Relaxed surfaces of Gd2Mo4O15 (P21/c)

Miller indices refer to the conventional cell with roughly a = 6.9 Å, b = 9.7 Å, c = 10.7 Å, beta = 105.0°. A slab's termination, or an adsorbate's site, needn't be the most stable one. Unless it was free, the lattice is the bulk crystal's, which may come from another functional.

A (011) slab with H2O added as an adsorbate (8 Gd, 2 H, 16 Mo and 61 O atoms), relaxed in r2SCAN+U with the first 25 atoms held:
87
Lattice="6.864 0 0 2.8553 14.1465 0 0 0 29.1709" pbc="T T F"
O 4.008 11.744 6.404
O 6.742 12.632 6.817
O 3.766 4.485 6.866
O 4.782 1.136 7.355
O 1.577 6.049 7.678
O 8.785 10.311 7.654
O 1.452 3.126 7.773
Mo 3.094 11.674 7.821
O 2.12 0.294 7.941
Gd 8.158 8.232 7.934
Mo 6.666 13.911 7.909
Mo 2.515 4.536 8.001
O 5.907 8.594 7.972
O 9.151 13.262 8.097
Gd 6.934 1.361 8.162
O 3.354 8.018 8.9
O 5.695 3.19 9.033
O 4.156 11.303 9.219
Mo 5.03 8.019 9.391
O 3.288 4.531 9.653
O 5.396 6.236 9.682
O 6.946 13.469 9.755
O 7.476 8.039 10.032
Mo 5.723 4.443 10.228
O 7.028 1.065 10.373
O 7.413 4.572 10.652
O 5.062 9.034 10.799
O 9.038 12.343 11.308
Mo 7.358 12.806 11.434
Gd 4.173 11.101 11.483
Mo 8.321 8.078 11.631
O 4.879 13.36 11.594
O 4.921 3.989 11.712
O 2.534 6.694 11.733
O 2.405 9.536 11.742
Mo 1.22 0.791 11.766
O 2.403 2.093 11.777
O 6.509 11.318 11.822
Gd 2.602 4.376 11.905
O 7.343 13.987 12.722
O 7.124 7.948 12.91
O 0.263 0.825 13.231
O 0.887 4.12 13.444
O 3.754 11.076 13.766
O 3.496 5.102 13.965
Gd 5.411 0.553 14.76
O 5.612 2.843 14.892
Mo 6.794 4.143 14.91
O 4.342 7.749 14.853
O 8.369 12.393 14.922
O 3.093 0.984 14.956
O 8.441 9.544 14.956
O 5.975 5.712 15.083
Mo 2.558 10.989 15.051
Gd 6.683 7.98 15.177
Mo 3.498 6.267 15.262
O 1.818 6.731 15.41
O 5.788 9.993 15.941
O 0.6 0.418 16.019
O 0.983 3.868 16.311
Mo 2.293 0.509 16.433
O 3.405 11.063 16.639
O 3.906 5.588 16.947
O 5.472 12.856 16.92
O 4.733 0.41 17.004
Mo 5.793 11.078 17.299
O 6.625 7.639 17.435
O 2.349 1.733 17.661
O 7.469 11.094 17.79
O 2.307 8.632 18.317
Gd 1.101 3.535 18.513
Mo 5.545 0.363 18.633
O 1.666 5.784 18.665
Mo 7.89 7.453 18.674
O 4.94 10.546 18.749
O 5.923 4.599 18.76
Mo 4.249 5.152 18.774
Gd 2.664 10.813 18.784
O 6.565 1.797 18.91
O 9.406 13.033 18.862
O 3.258 3.802 19.337
O 4.322 0.301 19.804
O 4.189 6.451 19.853
O 7.275 7.9 20.225
H 7.821 9.367 20.699
O 8.258 10.269 20.745
H 7.687 10.833 21.276

A (011) slab with H2O added as an adsorbate (8 Gd, 2 H, 16 Mo and 61 O atoms), relaxed in r2SCAN+U with the first 25 atoms held:
87
Lattice="6.864 0 0 2.8553 14.1465 0 0 0 29.1709" pbc="T T F"
O 4.008 11.744 6.404
O 6.742 12.632 6.817
O 3.766 4.485 6.866
O 4.782 1.136 7.355
O 1.577 6.049 7.678
O 8.785 10.311 7.654
O 1.452 3.126 7.773
Mo 3.094 11.674 7.821
O 2.12 0.294 7.941
Gd 8.158 8.232 7.934
Mo 6.666 13.911 7.909
Mo 2.515 4.536 8.001
O 5.907 8.594 7.972
O 9.151 13.262 8.097
Gd 6.934 1.361 8.162
O 3.354 8.018 8.9
O 5.695 3.19 9.033
O 4.156 11.303 9.219
Mo 5.03 8.019 9.391
O 3.288 4.531 9.653
O 5.396 6.236 9.682
O 6.946 13.469 9.755
O 7.476 8.039 10.032
Mo 5.723 4.443 10.228
O 7.028 1.065 10.373
O 7.413 4.572 10.653
O 5.062 9.036 10.797
O 9.038 12.345 11.308
Mo 7.358 12.808 11.435
Gd 4.173 11.104 11.48
Mo 8.321 8.08 11.63
O 4.88 13.361 11.595
O 4.921 3.988 11.712
O 2.534 6.696 11.73
O 2.407 9.539 11.739
Mo 1.222 0.793 11.765
O 2.405 2.095 11.773
O 6.509 11.32 11.822
Gd 2.602 4.378 11.905
O 7.344 13.99 12.722
O 7.128 7.953 12.911
O 0.265 0.829 13.231
O 0.89 4.119 13.442
O 3.764 11.079 13.763
O 3.498 5.11 13.96
Gd 5.411 0.559 14.758
O 5.607 2.851 14.883
Mo 6.791 4.148 14.906
O 4.346 7.757 14.857
O 8.376 12.398 14.912
O 3.094 0.984 14.952
O 8.447 9.552 14.959
Mo 2.567 10.997 15.047
O 5.978 5.721 15.072
Gd 6.687 7.988 15.179
Mo 3.502 6.274 15.261
O 1.822 6.737 15.413
O 5.789 9.998 15.946
O 0.599 0.418 16.017
O 0.975 3.87 16.309
Mo 2.293 0.512 16.43
O 3.405 11.08 16.637
O 3.915 5.584 16.939
O 5.475 12.863 16.926
O 4.736 0.416 17.003
Mo 5.794 11.084 17.304
O 6.623 7.629 17.435
O 2.35 1.74 17.655
O 7.467 11.095 17.801
O 2.302 8.636 18.303
Gd 1.106 3.539 18.511
Mo 5.537 0.374 18.639
O 1.686 5.785 18.651
Mo 7.894 7.449 18.667
O 5.927 4.61 18.758
Mo 4.25 5.157 18.771
O 4.936 10.551 18.751
Gd 2.665 10.816 18.783
O 6.568 1.802 18.911
O 9.387 13.038 18.882
O 3.262 3.804 19.336
O 4.308 0.33 19.804
O 4.186 6.459 19.848
O 7.287 7.889 20.225
H 7.874 9.344 20.727
O 8.328 10.235 20.782
H 7.761 10.807 21.306

A (011) slab with NH3 added as an adsorbate (8 Gd, 3 H, 16 Mo, 1 N and 60 O atoms), relaxed in r2SCAN+U with the first 25 atoms held:
88
Lattice="6.864 0 0 2.8553 14.1465 0 0 0 29.1709" pbc="T T F"
O 4.008 11.744 6.404
O 6.742 12.632 6.817
O 3.766 4.485 6.866
O 4.782 1.136 7.355
O 1.577 6.049 7.678
O 8.785 10.311 7.654
O 1.452 3.126 7.773
Mo 3.094 11.674 7.821
O 2.12 0.294 7.941
Gd 8.158 8.232 7.934
Mo 6.666 13.911 7.909
Mo 2.515 4.536 8.001
O 5.907 8.594 7.972
O 9.151 13.262 8.097
Gd 6.934 1.361 8.162
O 3.354 8.018 8.9
O 5.695 3.19 9.033
O 4.156 11.303 9.219
Mo 5.03 8.019 9.391
O 3.288 4.531 9.653
O 5.396 6.236 9.682
O 6.946 13.469 9.755
O 7.476 8.039 10.032
Mo 5.723 4.443 10.228
O 7.028 1.065 10.373
O 7.413 4.573 10.653
O 5.063 9.039 10.795
O 9.033 12.355 11.315
Mo 7.352 12.817 11.442
Gd 4.172 11.106 11.473
Mo 8.317 8.09 11.633
O 4.88 13.362 11.596
O 4.922 3.973 11.704
O 2.412 9.545 11.737
Mo 1.212 0.789 11.772
O 2.397 2.088 11.787
O 2.518 6.699 11.752
O 6.509 11.325 11.826
Gd 2.6 4.373 11.904
O 7.339 13.99 12.738
O 7.118 7.988 12.909
O 0.251 0.817 13.236
O 0.904 4.109 13.452
O 3.737 11.143 13.761
O 3.556 5.081 13.921
O 4.394 7.782 14.739
Gd 5.401 0.58 14.777
Mo 6.835 4.154 14.936
O 8.453 9.563 14.926
O 3.083 0.988 14.996
O 5.655 2.844 14.954
Mo 2.546 11.018 15.04
O 8.334 12.402 14.95
O 6.016 5.732 15.091
Mo 3.54 6.306 15.166
Gd 6.711 7.971 15.187
O 1.857 6.769 15.281
O 5.793 10.011 15.903
O 0.586 0.349 16.023
O 1.047 3.906 16.309
Mo 2.272 0.483 16.459
O 3.39 11.044 16.645
O 3.944 5.742 16.871
O 4.711 0.398 17.045
O 5.47 12.828 16.967
Mo 5.826 11.052 17.291
O 6.766 7.765 17.477
O 2.281 1.69 17.696
O 7.503 11.055 17.784
O 1.839 5.836 18.53
Gd 1.099 3.562 18.584
O 5.925 4.697 18.56
Mo 5.475 0.398 18.696
Mo 4.235 5.197 18.689
O 4.949 10.496 18.72
Gd 2.701 10.866 18.733
O 6.517 1.816 18.933
Mo 7.84 7.376 18.852
O 9.291 13.04 19.017
O 2.09 8.774 19.076
O 3.342 3.769 19.214
O 4.227 0.427 19.84
O 4.195 6.389 19.888
O 6.957 7.172 20.294
N 7.595 4.235 20.999
H 7.251 5.198 20.974
H 6.897 3.683 21.485
H 1.571 4.232 21.566

A (011) slab with NH3 added as an adsorbate (8 Gd, 3 H, 16 Mo, 1 N and 60 O atoms), relaxed in r2SCAN+U with the first 25 atoms held:
88
Lattice="6.864 0 0 2.8553 14.1465 0 0 0 29.1709" pbc="T T F"
O 4.008 11.744 6.404
O 6.742 12.632 6.817
O 3.766 4.485 6.866
O 4.782 1.136 7.355
O 1.577 6.049 7.678
O 8.785 10.311 7.654
O 1.452 3.126 7.773
Mo 3.094 11.674 7.821
O 2.12 0.294 7.941
Gd 8.158 8.232 7.934
Mo 6.666 13.911 7.909
Mo 2.515 4.536 8.001
O 5.907 8.594 7.972
O 9.151 13.262 8.097
Gd 6.934 1.361 8.162
O 3.354 8.018 8.9
O 5.695 3.19 9.033
O 4.156 11.303 9.219
Mo 5.03 8.019 9.391
O 3.288 4.531 9.653
O 5.396 6.236 9.682
O 6.946 13.469 9.755
O 7.476 8.039 10.032
Mo 5.723 4.443 10.228
O 7.028 1.065 10.373
O 7.413 4.572 10.653
O 5.062 9.035 10.798
O 9.04 12.344 11.306
Mo 7.359 12.807 11.435
Gd 4.175 11.104 11.478
Mo 8.323 8.079 11.628
O 4.883 13.361 11.592
O 4.921 3.992 11.713
O 2.537 6.696 11.722
O 2.408 9.538 11.738
Mo 1.222 0.791 11.766
O 2.404 2.093 11.776
O 6.511 11.317 11.819
Gd 2.601 4.378 11.906
O 7.348 13.983 12.726
O 7.13 7.947 12.909
O 0.268 0.82 13.234
O 0.888 4.102 13.439
O 3.776 11.075 13.759
O 3.474 5.135 13.962
Gd 5.414 0.55 14.764
O 5.57 2.849 14.843
Mo 6.76 4.141 14.883
O 4.332 7.77 14.882
O 8.457 9.546 14.944
O 8.389 12.389 14.921
O 3.094 0.947 14.959
O 5.964 5.724 15.032
Mo 2.58 10.986 15.043
Gd 6.677 7.994 15.175
Mo 3.491 6.282 15.276
O 1.812 6.742 15.449
O 5.832 10.035 15.932
O 0.6 0.425 16.036
O 0.912 3.859 16.308
Mo 2.295 0.515 16.449
O 3.421 11.06 16.634
O 3.927 5.555 16.937
O 4.736 0.399 17.01
O 5.453 12.872 16.993
Mo 5.785 11.083 17.319
O 6.53 7.601 17.415
O 2.363 1.777 17.641
O 7.441 11.098 17.875
O 2.237 8.635 18.171
Gd 1.078 3.55 18.507
Mo 5.539 0.356 18.646
O 1.677 5.779 18.573
Mo 7.853 7.437 18.602
O 4.919 10.487 18.731
O 5.889 4.639 18.822
Mo 4.212 5.188 18.789
Gd 2.661 10.772 18.767
O 6.575 1.786 18.904
O 9.367 13.009 18.907
O 3.23 3.841 19.37
O 4.306 0.344 19.807
O 4.12 6.524 19.835
O 7.308 7.848 20.174
H 3.586 8.807 20.757
N 2.868 9.503 20.955
H 2.01 8.967 21.1
H 3.114 9.932 21.84

A (011) slab (8 Gd, 16 Mo and 60 O atoms), relaxed in r2SCAN+U with the first 25 atoms held:
84
Lattice="6.864 0 0 2.8553 14.1465 0 0 0 29.1709" pbc="T T F"
O 4.008 11.744 6.404
O 6.742 12.632 6.817
O 3.766 4.485 6.866
O 4.782 1.136 7.355
O 1.577 6.049 7.678
O 8.785 10.311 7.654
O 1.452 3.126 7.773
Mo 3.094 11.674 7.821
O 2.12 0.294 7.941
Gd 8.158 8.232 7.934
Mo 6.666 13.911 7.909
Mo 2.515 4.536 8.001
O 5.907 8.594 7.972
O 9.151 13.262 8.097
Gd 6.934 1.361 8.162
O 3.354 8.018 8.9
O 5.695 3.19 9.033
O 4.156 11.303 9.219
Mo 5.03 8.019 9.391
O 3.288 4.531 9.653
O 5.396 6.236 9.682
O 6.946 13.469 9.755
O 7.476 8.039 10.032
Mo 5.723 4.443 10.228
O 7.028 1.065 10.373
O 7.413 4.572 10.651
O 5.061 9.036 10.798
O 9.035 12.344 11.305
Mo 7.356 12.808 11.436
Gd 4.172 11.103 11.474
Mo 8.317 8.083 11.634
O 4.88 13.361 11.593
O 4.922 3.983 11.71
O 2.525 6.695 11.737
O 2.408 9.539 11.744
Mo 1.217 0.79 11.769
O 2.4 2.091 11.783
O 6.508 11.318 11.82
Gd 2.602 4.376 11.903
O 7.347 13.983 12.729
O 7.123 7.962 12.913
O 0.259 0.818 13.235
O 0.887 4.115 13.438
O 3.737 11.125 13.758
O 3.519 5.098 13.942
Gd 5.407 0.557 14.768
O 5.606 2.844 14.885
Mo 6.79 4.144 14.902
O 4.356 7.763 14.854
O 8.458 9.54 14.93
O 8.331 12.384 14.937
O 3.087 0.951 14.963
Mo 2.544 11 15.037
O 5.985 5.721 15.077
Mo 3.508 6.272 15.235
Gd 6.692 7.977 15.198
O 1.829 6.735 15.367
O 5.806 10.046 15.871
O 0.596 0.363 16.022
O 0.976 3.866 16.301
Mo 2.286 0.492 16.446
O 3.39 11.046 16.636
O 3.919 5.605 16.913
O 4.72 0.405 17.019
O 5.467 12.845 16.993
Mo 5.835 11.062 17.28
O 6.708 7.783 17.455
O 2.315 1.746 17.639
O 7.51 11.063 17.773
Gd 1.073 3.576 18.511
O 1.713 5.82 18.571
Mo 5.496 0.398 18.67
O 5.888 4.64 18.732
O 4.956 10.483 18.696
Gd 2.707 10.851 18.733
Mo 4.198 5.17 18.761
O 6.556 1.809 18.899
Mo 7.771 7.409 18.851
O 2.078 8.773 19.021
O 9.294 13.033 18.99
O 3.225 3.802 19.322
O 4.246 0.444 19.807
O 4.122 6.455 19.847
O 6.86 7.334 20.269
